Relaxed surfaces of HfSiOs (P-62m)

Miller indices refer to the conventional cell with roughly a = 6.6 Å, c = 3.7 Å. A slab's termination, or an adsorbate's site, needn't be the most stable one. Unless it was free, the lattice is the bulk crystal's, which may come from another functional.

A (11-21) slab (15 Hf, 15 Os and 15 Si atoms), relaxed in r2SCAN with the first 15 atoms held:
45
Lattice="7.5762 0 0 -1.0459 7.5037 0 0 0 26.1265" pbc="T T F"
Hf 5.898 3.155 11.012
Hf 2.311 6.277 11.012
Si 3.788 1.451 11.22
Si 0.914 3.952 11.22
Os 4.907 5.639 12.438
Si 0 0 12.454
Hf 3.024 3.475 12.869
Os 2.332 0.532 13.079
Os 0.205 2.383 13.079
Hf 5.185 0.874 13.481
Hf 0.15 5.256 13.481
Si 5.616 3.552 13.689
Si 2.742 6.053 13.689
Os 0.205 0.236 14.907
Si 1.828 2.101 14.923
Si 3.227 3.708 7.479
Os 1.62 1.862 7.837
Hf 5.947 6.833 8.142
Si 6.806 2.02 8.33
Si 1.061 7.02 8.33
Os 5.449 4.035 8.418
Os 3.244 5.954 8.418
Hf 4.213 1.284 8.563
Hf 0.69 4.349 8.563
Os 3.041 3.494 9.989
Si 4.68 5.378 10.153
Hf 1.192 1.37 10.353
Os 5.967 0.321 10.547
Os -0.506 5.954 10.547
Hf 4.769 5.48 15.379
Os 4.181 2.659 15.662
Os 2.057 4.508 15.662
Hf 7.017 2.947 15.892
Hf 1.95 7.357 15.892
Si 5.612 0.585 16.077
Si -0.195 5.64 16.077
Os 1.939 2.228 17.432
Si 3.528 4.054 17.719
Os 5.889 4.499 17.776
Os 3.643 6.454 17.776
Hf 6.454 7.416 17.877
Hf 4.769 1.707 18.261
Hf 1.033 4.959 18.261
Si 2.576 0.091 18.584
Si -0.266 2.564 18.584

A (20-21) slab (30 Hf, 30 Os and 30 Si atoms), relaxed in r2SCAN with the first 28 atoms held:
90
Lattice="6.5992 0 0 0 18.7684 0 0 0 26.3324" pbc="T T F"
Si 3.3 0.316 11.277
Hf 1.373 7.352 11.28
Si 0 9.7 11.277
Hf 4.672 16.736 11.28
Os 1.628 4.428 12.033
Os 4.928 13.812 12.033
Hf 1.373 1.504 12.786
Si 3.3 8.54 12.788
Hf 4.672 10.888 12.786
Si 0 17.924 12.788
Os 5.785 3.569 13.151
Si 0 5.904 13.166
Hf 3.854 5.904 13.166
Os 5.785 8.238 13.181
Os 2.486 12.953 13.151
Hf 0.554 15.288 13.166
Si 3.3 15.288 13.166
Os 2.486 17.623 13.181
Hf 4.672 0.919 13.547
Si 3.3 3.268 13.544
Hf 1.373 10.304 13.547
Si 0 12.652 13.544
Os 1.628 7.38 14.299
Os 4.928 16.764 14.299
Si 0 2.107 15.055
Hf 1.373 4.456 15.052
Si 3.3 11.492 15.055
Hf 4.672 13.84 15.052
Os 1.629 17.297 7.809
Si 3.304 2.835 8.227
Si 0.02 12.226 8.217
Hf 1.216 14.672 8.268
Si 0.02 0.341 8.424
Hf 4.545 5.232 8.353
Si 3.349 9.64 8.5
Hf 3.838 0.158 8.714
Hf 0.626 9.595 8.746
Os 5.683 2.601 8.827
Si 0.103 6.855 8.813
Os 2.386 11.917 8.811
Si 3.436 16.201 8.829
Os 2.574 7.294 8.878
Os 5.807 16.713 8.872
Hf 1.332 4.475 9.044
Hf 4.637 13.797 9.066
Os 1.667 1.572 9.748
Os 4.977 10.905 9.734
Hf 4.672 7.978 10.424
Hf 1.383 17.368 10.447
Si 3.281 5.605 10.579
Si 6.572 14.988 10.559
Os 5.795 0.521 10.81
Os 5.773 5.265 10.847
Os 2.484 9.929 10.841
Os 2.487 14.656 10.828
Hf 3.89 2.95 10.917
Hf 0.591 12.337 10.913
Si 0.018 2.912 10.975
Si 3.313 12.289 10.969
Si 0.013 8.903 15.364
Hf 3.891 8.854 15.419
Hf 0.59 18.242 15.416
Si 3.318 18.279 15.358
Os 2.495 1.902 15.522
Os 5.787 6.536 15.504
Os 5.783 11.263 15.491
Os 2.473 15.926 15.485
Si 3.273 6.203 15.774
Si 6.581 15.587 15.754
Hf 4.682 3.824 15.885
Hf 1.373 13.214 15.908
Os 4.967 0.851 16.585
Os 1.677 10.287 16.599
Hf 1.337 7.395 17.266
Hf 4.632 16.717 17.289
Os 2.508 4.478 17.46
Si 0.136 4.991 17.504
Os 5.685 9.274 17.521
Os 5.873 13.898 17.455
Si 3.403 14.336 17.52
Os 2.383 18.591 17.506
Hf 0.539 2.265 17.618
Hf 3.926 11.597 17.587
Si 0.049 11.552 17.832
Si 3.32 2.082 17.909
Hf 1.245 15.959 17.979
Hf 4.516 6.52 18.065
Si 3.319 8.966 18.115
Si 0.005 18.357 18.106
Os 4.929 3.894 18.524

A (11-20) slab (12 Hf, 12 Os and 12 Si atoms), relaxed in r2SCAN with the first 14 atoms held:
36
Lattice="3.7216 0 0 0 11.4301 0 0 0 27.3796" pbc="T T F"
Os 1.861 1.41 11.912
Os 1.861 10.02 11.912
Si 0 0 12.726
Si 1.861 3.81 12.726
Si 1.861 7.62 12.726
Hf 0 5.715 13.28
Hf 0 2.378 14.099
Hf 0 9.052 14.099
Os 1.861 0 14.354
Os 1.861 4.305 15.212
Os 1.861 7.125 15.212
Si 1.861 1.905 16.026
Si 0 5.715 16.026
Si 1.861 9.525 16.026
Hf 0 2.187 7.606
Hf 0 9.243 7.606
Os 1.861 0 7.872
Os 1.861 4.192 8.635
Os 1.861 7.238 8.635
Si 0 5.715 8.863
Si 1.861 1.905 9.508
Si 1.861 9.525 9.508
Hf 0 0 9.986
Hf 0 3.477 10.73
Hf 0 7.954 10.73
Os 1.861 5.715 11.009
Hf 0 0 16.52
Hf 0 3.316 17.448
Hf 0 8.114 17.448
Os 1.861 5.715 17.653
Os 1.861 1.399 18.448
Os 1.861 10.031 18.448
Si 0 0 19.194
Si 1.861 3.705 19.44
Si 1.861 7.725 19.44
Hf 0 5.715 19.647

A (20-21) slab (15 Hf, 15 Os and 15 Si atoms), relaxed in r2SCAN with the first 16 atoms held:
45
Lattice="6.5992 0 0 3.2996 9.3842 0 0 0 25.5797" pbc="T T F"
Os 5.785 0.617 10.885
Hf 3.854 2.952 10.9
Si 6.599 2.952 10.9
Os 5.785 5.286 10.915
Si 3.3 0.316 11.277
Hf 7.972 7.352 11.28
Os 1.628 4.428 12.033
Hf 1.373 1.504 12.786
Si 3.3 8.54 12.788
Os 5.785 3.569 13.151
Hf 3.854 5.904 13.166
Si 6.599 5.904 13.166
Os 5.785 8.238 13.181
Hf 4.672 0.919 13.547
Si 3.3 3.268 13.544
Os 8.227 7.38 14.299
Os 4.935 7.945 7.83
Si 3.318 2.845 8.2
Hf 4.505 5.295 8.28
Si 6.595 0.313 8.456
Hf 3.827 0.152 8.723
Os 5.675 2.549 8.778
Si 6.72 6.808 8.848
Os 9.105 7.308 8.878
Hf 7.943 4.437 9.047
Os 1.662 1.571 9.737
Hf 4.666 7.995 10.457
Si 3.277 5.603 10.573
Si 6.573 2.075 15.005
Hf 7.942 4.438 15.072
Hf 3.888 8.839 15.414
Si 6.637 8.871 15.376
Os 2.463 1.844 15.471
Os 5.765 6.535 15.478
Si 3.268 6.189 15.752
Hf 4.664 3.81 15.909
Os 4.958 0.904 16.595
Hf 7.928 7.316 17.295
Os 2.561 4.513 17.456
Si 6.681 4.945 17.525
Os 5.662 9.245 17.505
Hf 7.211 2.199 17.553
Si 3.327 2.159 17.822
Hf 4.532 6.578 17.972
Si 3.283 8.976 18.104

A (21-31) slab (18 Hf, 18 Os and 18 Si atoms), relaxed in r2SCAN with the first 20 atoms held:
54
Lattice="7.5762 0 0 0.7822 9.9166 0 0 0 25.5819" pbc="T T F"
Hf 5.185 1.102 10.609
Hf 4.852 6.118 11.236
Hf 1.978 7.995 11.386
Si 4.57 8.819 11.389
Si 1.828 2.649 11.7
Os 2.033 5.113 11.712
Si 7.444 6.396 12.011
Os 0.205 0.839 12.149
Os 4.16 3.32 12.173
Hf 7.013 3.751 12.477
Hf 6.68 8.767 13.105
Hf 3.024 0.728 13.255
Si 5.616 1.551 13.257
Si 3.656 5.298 13.568
Os 3.861 7.762 13.58
Si 1.696 9.045 13.88
Os 2.033 3.488 14.017
Os 5.988 5.969 14.041
Hf 1.265 6.401 14.345
Hf 0.15 1.499 14.973
Si 0.967 3.557 7.629
Hf 1.189 0.907 7.698
Hf 5.956 3.034 7.758
Si 6.814 7.558 7.862
Si 3.887 1.207 8.087
Os 6.075 0.091 8.18
Os 5.222 5.715 8.639
Os 1.475 8.151 8.655
Hf 4.33 8.498 8.7
Si 2.864 6.228 9.194
Hf 3.068 3.517 9.334
Hf 7.799 5.44 9.474
Os 7.728 2.453 9.837
Si 7.546 0.009 9.989
Os 2.346 0.664 10.245
Si 5.637 3.783 10.203
Os 6.674 8.054 10.3
Hf 4.869 3.405 15.079
Si 7.46 4.197 15.1
Si 5.472 7.964 15.42
Os 4.96 0.577 15.462
Si 2.743 1.801 15.644
Os 7.811 8.581 15.947
Os 3.872 6.147 15.979
Hf 3.065 9.055 16.208
Hf 1.831 3.996 16.945
Hf 6.647 5.938 16.898
Si 1.668 6.743 17.011
Os 6.564 2.989 17.096
Si 6.491 0.497 17.536
Os 1.26 1.29 17.463
Si 4.505 4.298 17.615
Os 5.414 8.848 17.612
Hf 3.983 1.6 17.915

A (21-30) slab (15 Hf, 15 Os and 15 Si atoms), relaxed in r2SCAN with the first 17 atoms held:
45
Lattice="3.7216 0 0 0 17.4598 0 0 0 25.6218" pbc="T T F"
Si 0 12.471 10.921
Si 1.861 8.73 11.641
Hf 0 15.066 11.82
Os 1.861 2.478 12.016
Si 1.861 4.989 12.362
Hf 0 6.964 12.546
Os 1.861 12.779 12.52
Os 1.861 17.169 12.549
Hf 0 10.396 12.719
Si 0 1.247 13.082
Si 1.861 14.966 13.802
Hf 0 3.841 13.98
Os 1.861 8.713 14.176
Si 1.861 11.224 14.522
Os 1.861 1.555 14.68
Os 1.861 5.944 14.709
Hf 0 13.2 14.706
Hf 0 2.424 7.667
Os 1.861 7.536 7.902
Si 1.861 10.005 7.927
Os 1.861 0.34 8.301
Os 1.861 4.564 8.287
Si 0 6.112 8.296
Hf 0 11.97 8.345
Hf 0 15.579 8.427
Si 1.861 2.501 9.578
Hf 0 8.741 9.587
Os 1.861 13.737 9.759
Si 1.861 16.212 10.226
Hf 0 0.722 10.385
Os 1.861 6.519 10.357
Os 1.861 10.944 10.377
Hf 0 4.272 10.487
Hf 0 16.597 14.927
Si 0 7.544 15.221
Si 1.861 3.765 16.051
Hf 0 10.112 16.068
Os 1.861 14.849 16.295
Hf 0 1.824 16.626
Os 1.861 7.828 16.829
Si 1.861 17.296 16.828
Hf 0 5.593 16.947
Os 1.861 12.052 16.893
Si 0 13.641 17.346
Si 1.861 9.89 18.02

A (21-31) slab (18 Hf, 18 Os and 18 Si atoms), relaxed in r2SCAN with the first 22 atoms held:
54
Lattice="7.5762 0 0 0.7822 9.9166 0 0 0 25.8979" pbc="T T F"
Hf 3.024 0.728 10.923
Si 5.616 1.551 10.925
Si 3.656 5.298 11.236
Os 3.861 7.762 11.249
Si 1.696 9.045 11.548
Os 2.033 3.488 11.685
Os 5.988 5.969 11.71
Hf 1.265 6.401 12.014
Hf 0.15 1.499 12.641
Hf 4.852 3.377 12.791
Si 7.444 4.2 12.793
Os 4.907 0.495 13.117
Si 5.484 7.948 13.105
Si 2.742 1.778 13.416
Os 3.861 6.137 13.553
Os 7.817 8.619 13.578
Hf 3.093 9.05 13.882
Hf 1.978 4.149 14.509
Hf 6.68 6.026 14.659
Si 1.696 6.85 14.661
Si 6.53 0.68 14.973
Os 6.735 3.144 14.985
Si 0.194 0.176 7.35
Os 7.691 2.512 7.717
Si 5.806 3.979 7.833
Os 2.382 0.776 8.193
Os 6.943 8.44 8.186
Hf 5.361 1.238 8.371
Si 4.622 8.876 8.813
Hf 4.845 6.202 8.963
Si 2.047 2.953 9.117
Hf 2.006 8.184 9.077
Os 2.107 5.365 9.522
Si 7.472 6.39 9.452
Os 4.28 3.408 9.84
Os 0.273 0.933 9.907
Hf 7.169 3.755 10.17
Hf 6.678 8.773 10.737
Si 4.553 4.407 15.206
Os 5.654 8.721 15.434
Os 1.329 1.381 15.526
Hf 4.134 1.755 15.69
Hf 3.667 6.596 16.472
Hf 0.873 8.571 16.516
Si 3.507 9.352 16.53
Os 0.912 5.673 16.653
Si 0.656 3.354 17.041
Os 3.047 3.754 17.14
Os 6.688 1.467 17.295
Si 6.414 6.966 17.306
Hf 5.763 4.286 17.481
Hf 5.746 9.47 18.015
Hf 1.872 1.311 18.143
Si 4.482 2.112 18.456
